Relaxed point defects in Fe11Mn9Ge12 (C2/m)

Each is one defect in a periodic cell, named by the atoms that it adds and removes. Nearby atoms may have rearranged, and its site needn't be the most stable one. Unless it was free, the lattice is the bulk crystal's, which may come from another functional.

One interstitial H atom (Fe11Ge12HMn9, net moment 21.2 μB), relaxed in r2SCAN with the lattice free:
33
Lattice="0.0833 0 10.5488 6.8829 0 -10.4566 -17.249 6.0435 20.8671" pbc="T T T"
Fe 1.117 1.977 -0.97
Fe -1.202 1.987 0.973
Ge 1.237 1.781 1.525
Ge -1.225 1.965 3.946
Ge -4.708 4.014 3.9
Fe 1.22 1.786 4.093
Mn -3.463 2.11 5.219
Fe -4.684 4.03 6.409
Fe -1.201 1.948 6.455
Ge 1.225 1.855 6.585
Mn -7.058 4.055 7.844
Mn -3.575 1.923 7.89
Ge -1.217 1.835 9.004
Fe -6.924 3.926 10.437
Fe -3.44 2.053 10.483
Fe -4.602 3.991 11.475
Ge -9.129 4.197 11.935
Mn -6.778 3.971 13.025
Mn -10.726 6.011 12.964
Mn -3.295 2.008 13.071
Fe -9.146 4.192 14.503
Mn -6.863 3.869 15.722
Mn -10.506 6.011 15.72
Ge -12.95 6.011 16.86
Ge -9.141 4.124 16.996
Ge -11.583 4.143 19.415
Ge -14.749 6.011 19.783
Fe -9.166 4.001 19.99
Fe -10.327 6.011 20.947
Ge -12.881 6.011 22.013
H -16.228 6.011 24.853
Ge -14.22 6.011 24.972
Mn -17.005 6.011 28.836
